Relaxed structures: P4/nmm SnO(001) on Cmc21 Bi2GeO5(100)

2 cells of SnO(001) on 1 of Bi2GeO5(100), with [1-10] along [001]; the film is strained by +2.1% and −0.3% in the plane and +0.0% along its normal. The learned potential PET-MAD placed the film on the substrate, for up to three pairs of terminations. DFT then relaxed up to 6 Å on each side of the interface, with the rest of the substrate held and the rest of the film rigid, and the same atoms of each slab alone.

The interface (12 Bi, 6 Ge, 50 O and 20 Sn atoms), relaxed in r2SCAN+rVV10:
88
Lattice="5.356 0 0 0 5.4836 0 0 0 60.48" pbc="T T F"
O 4.488 0.635 7.006
O 1.809 4.865 7.003
Bi 2.648 1.027 7.897
Bi 5.326 4.469 7.892
O 0.733 0.476 9.385
O 3.412 5.013 9.382
O 3.947 2.351 10.217
O 1.27 3.139 10.214
Ge 0.226 1.696 10.503
Ge 2.904 3.795 10.502
O 3.04 4.335 12.148
O 0.362 1.156 12.15
Bi 2.695 1.226 13.149
Bi 0.017 4.258 13.149
O 4.139 0.052 14.418
O 1.461 2.69 14.448
O 4.139 2.794 14.448
O 1.461 5.431 14.418
Bi 0.017 1.516 15.718
Bi 2.695 3.968 15.718
O 3.13 1.806 16.831
O 0.452 3.678 16.831
O 1.132 0.492 18.351
Ge 2.844 1.027 18.351
Ge 0.166 4.457 18.351
O 3.81 4.992 18.351
O 3.13 1.806 19.871
O 0.452 3.678 19.871
Bi 0.017 1.516 20.984
Bi 2.695 3.968 20.984
O 4.139 0.052 22.284
O 1.461 2.69 22.254
O 4.139 2.794 22.254
O 1.461 5.431 22.284
Bi 2.695 1.226 23.553
Bi 0.017 4.258 23.553
O 0.321 1.147 24.538
O 2.999 4.337 24.537
Ge 0.185 1.688 26.181
Ge 2.863 3.795 26.181
O 3.907 2.35 26.463
O 1.229 3.134 26.462
O 0.675 0.492 27.329
O 3.353 4.991 27.328
Bi 2.577 1.06 28.796
Bi 5.255 4.422 28.795
O 4.432 0.637 29.709
O 1.754 4.844 29.708
Sn 1.429 1.412 31.871
Sn 4.107 4.064 31.871
O 0.118 0.002 32.916
O 2.796 5.474 32.917
O 0.125 2.725 33.097
O 2.801 2.752 33.097
Sn 4.131 1.338 34.136
Sn 1.453 4.138 34.137
Sn 1.448 1.368 36.612
Sn 4.126 4.11 36.612
O 0.109 2.739 37.755
O 2.787 2.737 37.754
O 0.109 5.479 37.754
O 2.787 5.481 37.755
Sn 4.127 1.368 38.895
Sn 1.449 4.11 38.895
Sn 1.448 1.368 41.382
Sn 4.126 4.11 41.382
O 0.109 2.739 42.525
O 2.787 2.737 42.524
O 0.109 5.479 42.524
O 2.787 5.481 42.525
Sn 4.127 1.368 43.665
Sn 1.449 4.11 43.665
Sn 1.448 1.368 46.152
Sn 4.126 4.11 46.152
O 0.109 2.739 47.295
O 2.787 2.737 47.294
O 0.109 5.479 47.294
O 2.787 5.481 47.295
Sn 4.127 1.368 48.435
Sn 1.449 4.11 48.435
Sn 1.452 1.377 51.037
Sn 4.13 4.119 51.037
O 0.111 0.006 52.18
O 2.79 0.006 52.181
O 0.112 2.748 52.181
O 2.789 2.748 52.18
Sn 4.131 1.378 53.329
Sn 1.453 4.12 53.329

The strained slab of P4/nmm SnO(001) alone (20 O and 20 Sn atoms), relaxed in r2SCAN+rVV10:
40
Lattice="5.356 0 0 0 5.4836 0 0 0 35.84" pbc="T T F"
Sn 1.4 1.361 7.177
Sn 4.078 4.103 7.176
O 0.061 2.732 8.323
O 2.739 2.732 8.323
O 0.061 5.473 8.323
O 2.738 5.473 8.323
Sn 4.077 1.361 9.465
Sn 1.399 4.102 9.466
Sn 1.398 1.354 12.011
Sn 4.076 4.096 12.011
O 0.06 2.725 13.153
O 2.737 2.723 13.152
O 0.059 5.465 13.152
O 2.738 5.467 13.153
Sn 4.077 1.355 14.294
Sn 1.399 4.096 14.294
Sn 1.398 1.354 16.781
Sn 4.076 4.096 16.781
O 0.06 2.725 17.923
O 2.737 2.723 17.922
O 0.059 5.465 17.922
O 2.738 5.467 17.923
Sn 4.077 1.355 19.064
Sn 1.399 4.096 19.064
Sn 1.398 1.354 21.551
Sn 4.076 4.096 21.551
O 0.06 2.725 22.693
O 2.737 2.723 22.692
O 0.059 5.465 22.692
O 2.738 5.467 22.693
Sn 4.077 1.355 23.834
Sn 1.399 4.096 23.834
Sn 1.403 1.363 26.436
Sn 4.081 4.105 26.436
O 0.063 2.734 27.58
O 2.74 2.734 27.579
O 0.062 5.476 27.579
O 2.741 5.476 27.58
Sn 4.081 1.364 28.728
Sn 1.403 4.106 28.728
